Relaxed structures from a DFT study of the aqueous equilibrium [Ge(C3H2O4)(OH)3(H2O)]⁻ ⇌ [Ge(C3H2O4)(OH)4]²⁻ + H⁺; ligand, in any protonation state: malonate

They can include metastable forms and fragments. Learned potentials proposed many of the starting structures.

A dissolved species (3 C, 1 Ge, 6 H and 8 O atoms, charge -2, singlet), relaxed in B3LYP-D4 in a continuum of water:
18
pbc="F F F"
Ge -1.285 -1.27 0.663
O 0.232 -0.461 -0.625
C 1.304 0.128 -0.23
O 1.942 -0.207 0.793
C 1.736 1.323 -1.048
C 0.865 2.57 -0.771
O 1.266 3.65 -1.273
O -0.184 2.441 -0.076
H 1.638 1.093 -2.121
H 2.785 1.578 -0.846
O 0.014 -1.875 1.748
O -1.693 -2.233 -0.811
O -1.83 0.427 0.829
O -2.707 -1.898 1.643
H -1.188 1.074 0.444
H 0.854 -1.41 1.514
H -2.717 -2.865 1.668
H -1.032 -2.065 -1.5

A dissolved species (3 C, 1 Ge, 6 H and 8 O atoms, charge -2, singlet), relaxed in B3LYP-D4 in a continuum of water:
18
pbc="F F F"
Ge -0.382 0.452 1.703
O -1.218 -1.419 -1.648
C -0.498 -1.074 -2.629
O -0.729 -1.369 -3.829
C 0.766 -0.224 -2.365
C 1.07 -0.084 -0.892
O 1.982 -0.752 -0.36
O 0.303 0.723 -0.244
H 1.612 -0.681 -2.897
H 0.582 0.771 -2.801
O -1.564 -0.696 0.993
O 1.254 -0.122 2.193
O -0.662 2.239 1.565
O -1.144 0.261 3.382
H -1.386 -0.874 0.037
H 1.75 -0.361 1.374
H -1.142 2.536 2.354
H -0.594 0.674 4.063

A dissolved species (3 C, 1 Ge, 6 H and 8 O atoms, charge -2, singlet), relaxed in B3LYP-D4 in a continuum of water:
18
pbc="F F F"
Ge -0.631 -0.654 1.577
O 0.811 -0.186 0.152
C 0.972 0.964 -0.405
O 0.778 2.051 0.179
C 1.369 0.928 -1.862
C 0.192 0.536 -2.786
O -0.891 0.145 -2.264
O 0.401 0.635 -4.021
H 1.758 1.903 -2.185
H 2.159 0.175 -2.011
O -1.786 -0.722 0.201
O 0.481 -2.062 1.842
O -1.872 -1.13 2.867
O -0.314 0.909 2.406
H -1.377 -0.425 -0.65
H 0.122 -2.609 2.558
H -2.32 -1.956 2.632
H 0.15 1.5 1.767

A dissolved species with 12 outer waters (3 C, 1 Ge, 30 H and 20 O atoms, charge -2, singlet), relaxed in B3LYP-D4 in a continuum of water:
54
pbc="F F F"
Ge -0.94 -2.106 0.387
O 0.738 -1.312 -0.829
C 1.886 -0.983 -0.365
O 2.464 -1.614 0.55
C 2.504 0.272 -0.945
C 1.725 1.523 -0.524
O 2.021 2.609 -1.111
O 0.849 1.422 0.371
H 2.503 0.219 -2.043
H 3.545 0.387 -0.611
O 0.288 -2.99 1.36
O -1.479 -2.84 -1.155
O -1.188 -0.386 0.774
O -2.406 -2.649 1.345
H -0.408 0.172 0.558
H 1.191 -2.649 1.136
H -2.908 -3.345 0.88
H -0.909 -2.721 -1.951
O 4.427 2.866 -2.431
H 4.452 3.795 -2.705
H 3.562 2.768 -1.966
O -3.559 -4.519 -0.638
H -2.839 -3.966 -1.023
H -4.379 -4.138 -0.986
O -3.183 2.087 2.324
H -3.394 1.144 2.157
H -2.582 2.367 1.603
O 0.933 2.345 -3.688
H 1.363 2.54 -2.827
H 0.312 3.077 -3.823
O 0.454 4.857 -0.794
H 1.026 4.055 -0.893
H 0.316 5.176 -1.698
O 3.191 0.015 2.757
H 3.022 -0.543 1.971
H 2.295 0.174 3.132
O -0.524 0.078 -2.883
H -0.061 -0.267 -2.089
H -0.001 0.854 -3.184
O -4.081 -0.608 2.063
H -3.468 -1.347 1.814
H -4.464 -0.878 2.911
O -0.043 -2.317 3.996
H 0.093 -2.621 3.064
H 0.625 -2.788 4.515
O -0.225 -2.53 -3.615
H -0.874 -2.831 -4.268
H -0.328 -1.548 -3.58
O -1.409 2.975 0.292
H -1.045 3.814 -0.054
H -0.603 2.41 0.343
O 0.599 0.35 3.788
H 0.341 -0.596 3.918
H 0.579 0.739 4.675
